Relaxed structures from a DFT study of the reaction SiH2Cl2(g) → SiH2Cl* + Cl* (dissociative adsorption; the two halves go to facing atoms of two dimer rows) at whichever two nearby dimer atoms give the lowest path (bare Ge and bare Ge) on clean Ge(001)-2×1

They can include metastable forms and reference structures, such as a clean host or a free molecule. Learned potentials proposed many of the starting structures, and made any amorphous part.

A slab (Cl2Ge112H34Si), relaxed in r2SCAN+rVV10 with the first 64 atoms held:
149
Lattice="16.001 0 0 0 16.001 0 0 0 27.5" pbc="T T F"
H 2 0.829 6
H 6 0.829 6
H 10.001 0.829 6
H 14.001 0.829 6
H 2 3.171 6
H 6 3.171 6
H 10.001 3.171 6
H 14.001 3.171 6
H 2 4.829 6
H 6 4.829 6
H 10.001 4.829 6
H 14.001 4.829 6
H 2 7.171 6
H 6 7.171 6
H 10.001 7.171 6
H 14.001 7.171 6
H 2 8.83 6
H 6 8.83 6
H 10.001 8.83 6
H 14.001 8.83 6
H 2 11.172 6
H 6 11.172 6
H 10.001 11.172 6
H 14.001 11.172 6
H 2 12.83 6
H 6 12.83 6
H 10.001 12.83 6
H 14.001 12.83 6
H 2 15.172 6
H 6 15.172 6
H 10.001 15.172 6
H 14.001 15.172 6
Ge 2 2 7
Ge 6 2 7
Ge 10.001 2 7
Ge 14.001 2 7
Ge 2 6 7
Ge 6 6 7
Ge 10.001 6 7
Ge 14.001 6 7
Ge 2 10.001 7
Ge 6 10.001 7
Ge 10.001 10.001 7
Ge 14.001 10.001 7
Ge 2 14.001 7
Ge 6 14.001 7
Ge 10.001 14.001 7
Ge 14.001 14.001 7
Ge 0 2 8.414
Ge 4 2 8.414
Ge 8.001 2 8.414
Ge 12.001 2 8.414
Ge 0 6 8.414
Ge 4 6 8.414
Ge 8.001 6 8.414
Ge 12.001 6 8.414
Ge 0 10.001 8.414
Ge 4 10.001 8.414
Ge 8.001 10.001 8.414
Ge 12.001 10.001 8.414
Ge 0 14.001 8.414
Ge 4 14.001 8.414
Ge 8.001 14.001 8.414
Ge 12.001 14.001 8.414
Ge 4.067 0 9.825
Ge 7.99 0 9.825
Ge 12.065 -0.001 9.823
Ge 15.989 0 9.827
Ge 4.016 4.001 9.827
Ge 7.94 4.001 9.825
Ge 12.01 3.998 9.821
Ge 15.935 3.999 9.82
Ge 4.066 8 9.824
Ge 7.989 8.001 9.824
Ge 12.059 8 9.823
Ge 15.981 8.002 9.821
Ge 4.017 11.999 9.827
Ge 7.94 12 9.824
Ge 12.012 12.003 9.82
Ge 15.936 12.002 9.821
Ge 2.037 0.004 11.146
Ge 10.035 -0.001 11.147
Ge 1.965 4 11.139
Ge 9.971 4 11.147
Ge 2.027 8.005 11.133
Ge 10.03 7.998 11.148
Ge 1.966 12.004 11.141
Ge 9.973 11.998 11.145
Ge 6.034 0.001 11.332
Ge 14.031 -0.001 11.33
Ge 5.975 4.003 11.335
Ge 13.966 3.994 11.321
Ge 6.033 7.999 11.332
Ge 14.025 8 11.326
Ge 5.975 11.998 11.334
Ge 13.967 12.005 11.321
Ge 2.002 2.006 12.538
Ge 10.002 1.998 12.537
Ge 1.987 6.007 12.519
Ge 9.99 5.995 12.535
Ge 1.99 10 12.527
Ge 9.992 10.002 12.531
Ge 1.999 14.002 12.534
Ge 9.999 13.999 12.533
Ge 6.007 2.001 12.793
Ge 13.998 1.999 12.788
Ge 6.012 6.003 12.802
Ge 13.982 5.992 12.775
Ge 6.011 9.996 12.796
Ge 13.981 10.008 12.775
Ge 6.005 14 12.793
Ge 13.994 14 12.791
Ge 3.92 1.875 14.132
Ge 11.915 1.868 14.131
Ge 0.083 2.129 14.126
Ge 8.091 2.129 14.136
Ge 0.065 5.85 14.108
Ge 8.109 5.868 14.135
Ge 3.898 6.121 14.099
Ge 11.908 6.133 14.12
Ge 3.906 9.887 14.113
Ge 11.906 9.863 14.121
Ge 0.063 10.146 14.11
Ge 8.11 10.118 14.125
Ge 0.082 13.873 14.125
Ge 8.09 13.864 14.133
Ge 3.917 14.137 14.127
Ge 11.908 14.127 14.132
Ge 0.985 0.001 14.913
Ge 3.013 4.001 14.92
Ge 11.015 4 14.904
Ge 0.905 7.998 14.886
Ge 3.009 12.012 14.913
Ge 11.007 11.993 14.911
Ge 8.988 15.997 14.917
Ge 8.986 7.994 15.027
Ge 3.376 0.004 15.741
Ge 0.616 4 15.742
Ge 8.635 3.999 15.749
Ge 3.291 7.999 15.663
H 6.025 8.102 15.74
Ge 0.617 12.001 15.738
Ge 8.621 11.989 15.742
Ge 11.378 15.999 15.744
Ge 11.426 7.997 15.758
Si 6.032 7.771 17.174
Cl 5.611 5.812 17.541
Cl 8.092 7.991 17.613
H 5.365 8.674 18.119

A slab (Cl2Ge112H34Si), relaxed in r2SCAN+rVV10 with the first 64 atoms held:
149
Lattice="16.001 0 0 0 16.001 0 0 0 27.5" pbc="T T F"
H 2 0.829 6
H 6 0.829 6
H 10.001 0.829 6
H 14.001 0.829 6
H 2 3.171 6
H 6 3.171 6
H 10.001 3.171 6
H 14.001 3.171 6
H 2 4.829 6
H 6 4.829 6
H 10.001 4.829 6
H 14.001 4.829 6
H 2 7.171 6
H 6 7.171 6
H 10.001 7.171 6
H 14.001 7.171 6
H 2 8.83 6
H 6 8.83 6
H 10.001 8.83 6
H 14.001 8.83 6
H 2 11.172 6
H 6 11.172 6
H 10.001 11.172 6
H 14.001 11.172 6
H 2 12.83 6
H 6 12.83 6
H 10.001 12.83 6
H 14.001 12.83 6
H 2 15.172 6
H 6 15.172 6
H 10.001 15.172 6
H 14.001 15.172 6
Ge 2 2 7
Ge 6 2 7
Ge 10.001 2 7
Ge 14.001 2 7
Ge 2 6 7
Ge 6 6 7
Ge 10.001 6 7
Ge 14.001 6 7
Ge 2 10.001 7
Ge 6 10.001 7
Ge 10.001 10.001 7
Ge 14.001 10.001 7
Ge 2 14.001 7
Ge 6 14.001 7
Ge 10.001 14.001 7
Ge 14.001 14.001 7
Ge 0 2 8.414
Ge 4 2 8.414
Ge 8.001 2 8.414
Ge 12.001 2 8.414
Ge 0 6 8.414
Ge 4 6 8.414
Ge 8.001 6 8.414
Ge 12.001 6 8.414
Ge 0 10.001 8.414
Ge 4 10.001 8.414
Ge 8.001 10.001 8.414
Ge 12.001 10.001 8.414
Ge 0 14.001 8.414
Ge 4 14.001 8.414
Ge 8.001 14.001 8.414
Ge 12.001 14.001 8.414
Ge 4.064 0 9.824
Ge 7.989 0 9.824
Ge 12.065 0.001 9.823
Ge 15.988 0.001 9.826
Ge 4.013 4 9.824
Ge 7.94 4 9.823
Ge 12.017 3.998 9.822
Ge 15.937 4.001 9.825
Ge 4.063 8.001 9.823
Ge 7.989 8.001 9.823
Ge 12.064 8.001 9.822
Ge 15.987 8.001 9.825
Ge 4.013 12.001 9.824
Ge 7.939 12 9.824
Ge 12.013 12 9.825
Ge 15.934 12.001 9.824
Ge 2.034 0 11.145
Ge 1.968 4.001 11.144
Ge 9.975 3.992 11.14
Ge 2.032 8.001 11.142
Ge 10.034 7.998 11.142
Ge 1.965 12.002 11.142
Ge 9.97 11.994 11.147
Ge 10.034 15.999 11.144
Ge 6.032 0.002 11.328
Ge 14.031 0.001 11.33
Ge 5.971 4.001 11.326
Ge 13.97 4.003 11.332
Ge 6.031 8.002 11.326
Ge 14.029 8.001 11.331
Ge 5.97 12.003 11.328
Ge 13.967 12 11.333
Ge 1.999 2.001 12.534
Ge 10.001 1.996 12.537
Ge 2.001 6.002 12.534
Ge 10.005 5.992 12.518
Ge 1.994 10.002 12.53
Ge 9.995 9.994 12.538
Ge 2 14 12.535
Ge 10.003 13.997 12.53
Ge 6.002 2.002 12.788
Ge 13.998 2.002 12.791
Ge 6.004 6.002 12.783
Ge 13.993 6.003 12.795
Ge 6 10.003 12.786
Ge 13.99 9.998 12.795
Ge 6.002 14.003 12.788
Ge 13.999 14.002 12.792
Ge 3.915 1.873 14.126
Ge 11.911 1.877 14.133
Ge 0.085 2.128 14.128
Ge 8.084 2.14 14.131
Ge 0.086 5.869 14.127
Ge 8.103 5.876 14.089
Ge 3.92 6.127 14.124
Ge 11.902 6.142 14.131
Ge 3.911 9.878 14.117
Ge 11.902 9.864 14.139
Ge 0.082 10.131 14.126
Ge 8.086 10.138 14.121
Ge 0.085 13.871 14.129
Ge 8.091 13.882 14.121
Ge 3.917 14.133 14.129
Ge 11.912 14.135 14.129
Ge 0.986 -0.001 14.915
Ge 8.986 0.011 14.916
Ge 3.017 4.002 14.916
Ge 11.004 4.009 14.91
Ge 0.98 8.001 14.916
Ge 3.015 12.005 14.916
Ge 11.011 12.004 14.908
Ge 8.95 8.004 14.956
Ge 3.378 0.003 15.74
Ge 11.376 0.005 15.743
Ge 0.626 4 15.741
Ge 8.615 4.024 15.731
Ge 3.376 8.003 15.719
Ge 0.625 11.999 15.74
Ge 8.625 12.011 15.731
Ge 11.37 8 15.774
H 5.983 10.092 16.704
Cl 7.216 7.587 17.415
Si 6.224 9.324 17.939
H 5.005 8.933 18.659
Cl 7.417 10.406 19.185

A slab (Cl2Ge112H34Si), relaxed in r2SCAN+rVV10 with the first 64 atoms held:
149
Lattice="16.001 0 0 0 16.001 0 0 0 27.5" pbc="T T F"
H 2 0.829 6
H 6 0.829 6
H 10.001 0.829 6
H 14.001 0.829 6
H 2 3.171 6
H 6 3.171 6
H 10.001 3.171 6
H 14.001 3.171 6
H 2 4.829 6
H 6 4.829 6
H 10.001 4.829 6
H 14.001 4.829 6
H 2 7.171 6
H 6 7.171 6
H 10.001 7.171 6
H 14.001 7.171 6
H 2 8.83 6
H 6 8.83 6
H 10.001 8.83 6
H 14.001 8.83 6
H 2 11.172 6
H 6 11.172 6
H 10.001 11.172 6
H 14.001 11.172 6
H 2 12.83 6
H 6 12.83 6
H 10.001 12.83 6
H 14.001 12.83 6
H 2 15.172 6
H 6 15.172 6
H 10.001 15.172 6
H 14.001 15.172 6
Ge 2 2 7
Ge 6 2 7
Ge 10.001 2 7
Ge 14.001 2 7
Ge 2 6 7
Ge 6 6 7
Ge 10.001 6 7
Ge 14.001 6 7
Ge 2 10.001 7
Ge 6 10.001 7
Ge 10.001 10.001 7
Ge 14.001 10.001 7
Ge 2 14.001 7
Ge 6 14.001 7
Ge 10.001 14.001 7
Ge 14.001 14.001 7
Ge 0 2 8.414
Ge 4 2 8.414
Ge 8.001 2 8.414
Ge 12.001 2 8.414
Ge 0 6 8.414
Ge 4 6 8.414
Ge 8.001 6 8.414
Ge 12.001 6 8.414
Ge 0 10.001 8.414
Ge 4 10.001 8.414
Ge 8.001 10.001 8.414
Ge 12.001 10.001 8.414
Ge 0 14.001 8.414
Ge 4 14.001 8.414
Ge 8.001 14.001 8.414
Ge 12.001 14.001 8.414
Ge 4.064 0 9.823
Ge 7.988 0.001 9.825
Ge 12.063 -0.001 9.824
Ge 15.987 0 9.825
Ge 4.012 4 9.826
Ge 7.937 4 9.824
Ge 12.012 3.999 9.824
Ge 15.936 4 9.823
Ge 4.065 8 9.823
Ge 7.989 8.001 9.825
Ge 12.063 8 9.823
Ge 15.988 8.001 9.825
Ge 4.013 12.001 9.824
Ge 7.938 12.001 9.824
Ge 12.017 12.002 9.821
Ge 15.937 12 9.824
Ge 2.033 0.001 11.143
Ge 10.033 0.004 11.148
Ge 1.965 3.999 11.144
Ge 9.968 4.003 11.146
Ge 2.034 8.001 11.144
Ge 10.034 8.002 11.146
Ge 1.967 11.999 11.145
Ge 9.975 12.005 11.138
Ge 6.03 0.002 11.329
Ge 5.969 4.002 11.331
Ge 13.969 3.998 11.327
Ge 6.031 8 11.329
Ge 14.03 7.999 11.328
Ge 5.969 12 11.328
Ge 13.97 11.999 11.329
Ge 14.029 15.999 11.331
Ge 1.999 2 12.535
Ge 9.999 2.003 12.539
Ge 1.997 6 12.532
Ge 9.989 6.001 12.532
Ge 2.001 10 12.537
Ge 10.001 10.011 12.524
Ge 1.997 14.001 12.531
Ge 9.996 14.001 12.533
Ge 5.999 2.002 12.791
Ge 13.998 1.999 12.79
Ge 6.001 6.001 12.794
Ge 13.997 5.998 12.787
Ge 6 10 12.787
Ge 13.996 9.999 12.79
Ge 5.995 14.002 12.788
Ge 13.997 13.998 12.792
Ge 3.912 1.872 14.129
Ge 11.914 1.867 14.133
Ge 0.084 2.126 14.128
Ge 8.083 2.134 14.133
Ge 0.082 5.868 14.127
Ge 8.093 5.87 14.123
Ge 3.91 6.13 14.125
Ge 11.907 6.123 14.117
Ge 3.916 9.87 14.131
Ge 11.909 9.859 14.129
Ge 0.084 10.126 14.127
Ge 8.1 10.131 14.097
Ge 0.085 13.868 14.127
Ge 8.08 13.875 14.125
Ge 3.91 14.131 14.127
Ge 11.907 14.122 14.128
Ge 8.983 0.003 14.916
Ge 3.011 4.001 14.914
Ge 11.01 3.997 14.913
Ge 0.983 7.996 14.915
Ge 3.014 12 14.913
Ge 11.012 11.99 14.914
Ge 0.983 15.998 14.913
Ge 8.959 8.005 14.969
Ge 3.374 0 15.741
Ge 0.62 3.998 15.741
Ge 8.622 4.006 15.746
Ge 3.375 7.998 15.742
Ge 11.392 7.983 15.745
Ge 0.623 11.998 15.739
Ge 8.612 11.995 15.721
Ge 11.374 15.994 15.74
Cl 7.753 8.208 17.532
H 10.045 9.959 17.634
Si 9.074 9.413 18.593
H 8.254 10.42 19.283
Cl 10.039 8.259 19.96

A slab (Cl2Ge112H36Si), relaxed in r2SCAN+rVV10 with the first 64 atoms held:
151
Lattice="16.001 0 0 0 16.001 0 0 0 27.5" pbc="T T F"
H 2 0.829 6
H 6 0.829 6
H 10.001 0.829 6
H 14.001 0.829 6
H 2 3.171 6
H 6 3.171 6
H 10.001 3.171 6
H 14.001 3.171 6
H 2 4.829 6
H 6 4.829 6
H 10.001 4.829 6
H 14.001 4.829 6
H 2 7.171 6
H 6 7.171 6
H 10.001 7.171 6
H 14.001 7.171 6
H 2 8.83 6
H 6 8.83 6
H 10.001 8.83 6
H 14.001 8.83 6
H 2 11.172 6
H 6 11.172 6
H 10.001 11.172 6
H 14.001 11.172 6
H 2 12.83 6
H 6 12.83 6
H 10.001 12.83 6
H 14.001 12.83 6
H 2 15.172 6
H 6 15.172 6
H 10.001 15.172 6
H 14.001 15.172 6
Ge 2 2 7
Ge 6 2 7
Ge 10.001 2 7
Ge 14.001 2 7
Ge 2 6 7
Ge 6 6 7
Ge 10.001 6 7
Ge 14.001 6 7
Ge 2 10.001 7
Ge 6 10.001 7
Ge 10.001 10.001 7
Ge 14.001 10.001 7
Ge 2 14.001 7
Ge 6 14.001 7
Ge 10.001 14.001 7
Ge 14.001 14.001 7
Ge 0 2 8.414
Ge 4 2 8.414
Ge 8.001 2 8.414
Ge 12.001 2 8.414
Ge 0 6 8.414
Ge 4 6 8.414
Ge 8.001 6 8.414
Ge 12.001 6 8.414
Ge 0 10.001 8.414
Ge 4 10.001 8.414
Ge 8.001 10.001 8.414
Ge 12.001 10.001 8.414
Ge 0 14.001 8.414
Ge 4 14.001 8.414
Ge 8.001 14.001 8.414
Ge 12.001 14.001 8.414
Ge 4.061 0.001 9.828
Ge 7.987 0.001 9.832
Ge 12.064 0 9.826
Ge 15.993 0.002 9.833
Ge 4.017 3.996 9.819
Ge 7.944 3.997 9.822
Ge 12.017 3.997 9.821
Ge 15.944 3.995 9.818
Ge 4.048 8.001 9.824
Ge 7.98 8.002 9.822
Ge 12.05 8 9.824
Ge 15.978 8.003 9.82
Ge 4.018 12.003 9.821
Ge 7.944 12.002 9.824
Ge 12.02 12.003 9.821
Ge 15.95 12.003 9.822
Ge 1.975 3.996 11.134
Ge 9.976 4.001 11.143
Ge 2.014 8.008 11.143
Ge 10.018 8 11.148
Ge 1.982 12.001 11.145
Ge 9.979 11.999 11.14
Ge 2.038 0.009 11.165
Ge 10.036 0 11.155
Ge 6.025 0.002 11.339
Ge 14.028 0 11.334
Ge 5.974 3.994 11.322
Ge 13.976 3.994 11.318
Ge 6.018 8.001 11.324
Ge 14.017 8 11.324
Ge 5.972 12.003 11.327
Ge 13.98 12.005 11.32
Ge 9.993 2.005 12.543
Ge 1.941 5.992 12.49
Ge 9.958 5.993 12.52
Ge 1.963 10.01 12.523
Ge 9.964 10.008 12.518
Ge 1.992 13.998 12.541
Ge 9.993 13.994 12.538
Ge 1.999 2.017 12.557
Ge 5.991 2.005 12.802
Ge 13.999 2.003 12.792
Ge 6.023 5.994 12.776
Ge 14.03 5.989 12.772
Ge 6.022 10.003 12.788
Ge 14.035 10.01 12.776
Ge 5.994 13.998 12.799
Ge 13.999 13.998 12.794
Ge 3.882 6.024 14.013
Ge 11.912 1.864 14.137
Ge 0.076 2.14 14.141
Ge 8.078 2.136 14.14
Ge 0.11 5.891 14.112
Ge 8.104 5.872 14.131
Ge 11.915 6.013 14.056
Ge 3.904 9.976 14.083
Ge 11.918 9.984 14.057
Ge 0.115 10.094 14.124
Ge 8.11 10.125 14.127
Ge 0.08 13.872 14.139
Ge 8.081 13.868 14.137
Ge 3.905 14.141 14.14
Ge 11.91 14.14 14.134
Ge 3.91 1.876 14.162
Ge 0.978 0.007 14.917
Ge 8.98 0.002 14.915
Ge 10.95 3.953 14.946
Ge 10.957 12.046 14.945
Ge 2.961 3.981 14.984
Ge 2.949 12.049 14.952
Ge 8.71 8 15.227
Ge 0.661 7.987 15.266
Ge 3.159 7.978 15.311
Ge 11.207 7.999 15.306
Ge 11.37 0 15.745
Ge 0.563 11.982 15.745
Ge 3.365 0.001 15.752
Ge 0.552 4.023 15.758
Ge 8.566 4.007 15.77
Ge 8.572 11.993 15.765
H 0.217 7.981 16.743
H 11.728 8 16.749
Cl 8.132 8.009 17.35
Si 3.905 7.652 17.541
H 5.328 7.981 17.76
Cl 3.668 5.625 17.935
H 3.043 8.38 18.502

A slab (Cl2Ge112H34Si), relaxed in r2SCAN+rVV10 with the first 64 atoms held:
149
Lattice="16.001 0 0 0 16.001 0 0 0 27.5" pbc="T T F"
H 2 0.829 6
H 6 0.829 6
H 10.001 0.829 6
H 14.001 0.829 6
H 2 3.171 6
H 6 3.171 6
H 10.001 3.171 6
H 14.001 3.171 6
H 2 4.829 6
H 6 4.829 6
H 10.001 4.829 6
H 14.001 4.829 6
H 2 7.171 6
H 6 7.171 6
H 10.001 7.171 6
H 14.001 7.171 6
H 2 8.83 6
H 6 8.83 6
H 10.001 8.83 6
H 14.001 8.83 6
H 2 11.172 6
H 6 11.172 6
H 10.001 11.172 6
H 14.001 11.172 6
H 2 12.83 6
H 6 12.83 6
H 10.001 12.83 6
H 14.001 12.83 6
H 2 15.172 6
H 6 15.172 6
H 10.001 15.172 6
H 14.001 15.172 6
Ge 2 2 7
Ge 6 2 7
Ge 10.001 2 7
Ge 14.001 2 7
Ge 2 6 7
Ge 6 6 7
Ge 10.001 6 7
Ge 14.001 6 7
Ge 2 10.001 7
Ge 6 10.001 7
Ge 10.001 10.001 7
Ge 14.001 10.001 7
Ge 2 14.001 7
Ge 6 14.001 7
Ge 10.001 14.001 7
Ge 14.001 14.001 7
Ge 0 2 8.414
Ge 4 2 8.414
Ge 8.001 2 8.414
Ge 12.001 2 8.414
Ge 0 6 8.414
Ge 4 6 8.414
Ge 8.001 6 8.414
Ge 12.001 6 8.414
Ge 0 10.001 8.414
Ge 4 10.001 8.414
Ge 8.001 10.001 8.414
Ge 12.001 10.001 8.414
Ge 0 14.001 8.414
Ge 4 14.001 8.414
Ge 8.001 14.001 8.414
Ge 12.001 14.001 8.414
Ge 4.063 0.001 9.826
Ge 7.986 0.001 9.83
Ge 12.064 0 9.824
Ge 15.993 0.002 9.831
Ge 4.016 3.997 9.819
Ge 7.944 3.999 9.822
Ge 12.015 3.997 9.821
Ge 15.947 3.995 9.819
Ge 4.048 8.001 9.826
Ge 7.978 8.002 9.824
Ge 12.05 8.001 9.826
Ge 15.979 8.004 9.82
Ge 4.017 12.003 9.82
Ge 7.944 12.001 9.824
Ge 12.018 12.002 9.821
Ge 15.953 12.002 9.823
Ge 1.973 3.997 11.141
Ge 9.978 4 11.148
Ge 2.013 8.008 11.148
Ge 9.98 11.997 11.146
Ge 2.038 0.01 11.159
Ge 10.035 -0.001 11.151
Ge 10.018 7.999 11.15
Ge 1.981 12.002 11.152
Ge 6.025 0.001 11.338
Ge 14.029 0.001 11.33
Ge 5.973 3.991 11.319
Ge 13.976 3.989 11.314
Ge 6.017 8.001 11.328
Ge 14.019 8.001 11.324
Ge 5.971 12.005 11.325
Ge 13.979 12.011 11.316
Ge 9.995 2.001 12.542
Ge 1.948 5.999 12.503
Ge 9.946 5.999 12.53
Ge 1.974 10.003 12.537
Ge 9.952 9.998 12.529
Ge 1.995 14.004 12.537
Ge 9.995 13.996 12.537
Ge 2 2.014 12.554
Ge 5.991 2.003 12.801
Ge 14 2 12.789
Ge 6.019 5.987 12.773
Ge 14.03 5.988 12.768
Ge 6.018 10.008 12.787
Ge 14.033 10.013 12.771
Ge 5.995 13.999 12.798
Ge 13.998 14.002 12.79
Ge 3.89 6.02 14.025
Ge 11.914 1.861 14.133
Ge 0.076 2.138 14.136
Ge 8.079 2.135 14.137
Ge 0.098 5.886 14.116
Ge 8.089 5.87 14.134
Ge 11.926 6.023 14.061
Ge 3.914 9.974 14.104
Ge 11.927 9.979 14.063
Ge 0.103 10.101 14.126
Ge 8.096 10.131 14.133
Ge 0.081 13.88 14.13
Ge 8.083 13.869 14.135
Ge 3.906 14.143 14.136
Ge 11.912 14.145 14.132
Ge 3.911 1.872 14.159
Ge 0.979 0.009 14.915
Ge 8.982 0.003 14.914
Ge 10.963 3.957 14.934
Ge 10.964 12.048 14.933
Ge 2.949 12.051 14.946
Ge 2.962 3.976 14.975
Ge 8.688 8 15.223
Ge 0.637 7.989 15.279
Ge 3.145 7.973 15.318
Ge 11.21 8 15.335
Ge 11.372 0.002 15.745
Ge 0.564 11.994 15.735
Ge 3.366 -0.001 15.754
Ge 0.555 4.016 15.754
Ge 8.578 4.004 15.766
Ge 8.581 11.998 15.763
Cl 8.08 8 17.338
Si 3.879 7.63 17.553
H 5.294 7.979 17.792
Cl 3.674 5.591 17.918
H 2.997 8.323 18.521

A slab (Cl2Ge112H34Si), relaxed in r2SCAN+rVV10 with the first 64 atoms held:
149
Lattice="16.001 0 0 0 16.001 0 0 0 27.5" pbc="T T F"
H 2 0.829 6
H 6 0.829 6
H 10.001 0.829 6
H 14.001 0.829 6
H 2 3.171 6
H 6 3.171 6
H 10.001 3.171 6
H 14.001 3.171 6
H 2 4.829 6
H 6 4.829 6
H 10.001 4.829 6
H 14.001 4.829 6
H 2 7.171 6
H 6 7.171 6
H 10.001 7.171 6
H 14.001 7.171 6
H 2 8.83 6
H 6 8.83 6
H 10.001 8.83 6
H 14.001 8.83 6
H 2 11.172 6
H 6 11.172 6
H 10.001 11.172 6
H 14.001 11.172 6
H 2 12.83 6
H 6 12.83 6
H 10.001 12.83 6
H 14.001 12.83 6
H 2 15.172 6
H 6 15.172 6
H 10.001 15.172 6
H 14.001 15.172 6
Ge 2 2 7
Ge 6 2 7
Ge 10.001 2 7
Ge 14.001 2 7
Ge 2 6 7
Ge 6 6 7
Ge 10.001 6 7
Ge 14.001 6 7
Ge 2 10.001 7
Ge 6 10.001 7
Ge 10.001 10.001 7
Ge 14.001 10.001 7
Ge 2 14.001 7
Ge 6 14.001 7
Ge 10.001 14.001 7
Ge 14.001 14.001 7
Ge 0 2 8.414
Ge 4 2 8.414
Ge 8.001 2 8.414
Ge 12.001 2 8.414
Ge 0 6 8.414
Ge 4 6 8.414
Ge 8.001 6 8.414
Ge 12.001 6 8.414
Ge 0 10.001 8.414
Ge 4 10.001 8.414
Ge 8.001 10.001 8.414
Ge 12.001 10.001 8.414
Ge 0 14.001 8.414
Ge 4 14.001 8.414
Ge 8.001 14.001 8.414
Ge 12.001 14.001 8.414
Ge 4.048 0.003 9.816
Ge 7.978 0.003 9.816
Ge 15.981 0.001 9.823
Ge 4.018 4.001 9.83
Ge 7.946 4.001 9.832
Ge 12.013 3.996 9.829
Ge 15.938 4.001 9.824
Ge 4.053 7.997 9.819
Ge 7.982 7.999 9.821
Ge 12.053 8.006 9.834
Ge 15.981 8 9.826
Ge 4.011 12.001 9.823
Ge 7.96 11.999 9.822
Ge 12.041 12.001 9.813
Ge 15.943 12 9.825
Ge 12.057 15.997 9.827
Ge 2.023 0.001 11.145
Ge 10.012 0.005 11.143
Ge 1.968 4.003 11.146
Ge 2.028 7.998 11.144
Ge 10.006 11.983 11.13
Ge 9.976 4.005 11.164
Ge 10.009 7.987 11.159
Ge 1.971 11.999 11.152
Ge 6.017 0.023 11.307
Ge 14.029 0.001 11.333
Ge 5.978 4.015 11.339
Ge 13.972 4.006 11.331
Ge 6.02 7.976 11.314
Ge 14.028 8 11.334
Ge 5.984 11.996 11.309
Ge 13.983 11.995 11.337
Ge 1.999 2 12.534
Ge 2.001 6.002 12.54
Ge 2.004 9.996 12.539
Ge 10.071 10.008 12.532
Ge 1.997 14.004 12.537
Ge 10.074 13.985 12.496
Ge 10.013 1.992 12.553
Ge 9.981 5.993 12.556
Ge 5.97 9.989 12.749
Ge 5.953 14.013 12.737
Ge 5.993 2.007 12.791
Ge 14.007 2.004 12.79
Ge 6.021 6.005 12.821
Ge 13.985 6 12.797
Ge 13.997 9.993 12.8
Ge 14.012 14.004 12.794
Ge 8.071 9.893 14.045
Ge 8.056 14.068 14.037
Ge 3.908 1.877 14.13
Ge 11.929 1.895 14.145
Ge 0.089 2.128 14.132
Ge 8.073 2.187 14.143
Ge 0.079 5.87 14.127
Ge 8.124 5.925 14.142
Ge 3.919 6.137 14.134
Ge 11.906 6.169 14.141
Ge 11.917 9.846 14.144
Ge 3.92 9.855 14.134
Ge 0.088 10.123 14.127
Ge 0.091 13.866 14.141
Ge 3.909 14.139 14.131
Ge 11.917 14.117 14.108
Ge 9.088 0.112 14.918
Ge 3.012 4.01 14.916
Ge 11.006 4.031 14.91
Ge 0.987 7.994 14.918
Ge 3.032 11.993 14.898
Ge 8.936 11.982 14.88
Ge 0.986 15.999 14.922
Ge 8.922 7.95 15.327
Ge 11.406 11.995 15.256
Ge 0.621 4.002 15.742
Ge 8.624 4.043 15.741
Ge 0.651 11.989 15.743
Ge 11.457 15.988 15.741
Ge 3.383 0.008 15.75
Ge 3.383 7.994 15.762
Ge 11.451 8.011 15.82
Cl 7.853 8.079 17.256
Si 11.809 12.226 17.589
Cl 13.653 13.139 17.767
H 10.803 13.101 18.238
H 11.875 10.925 18.293
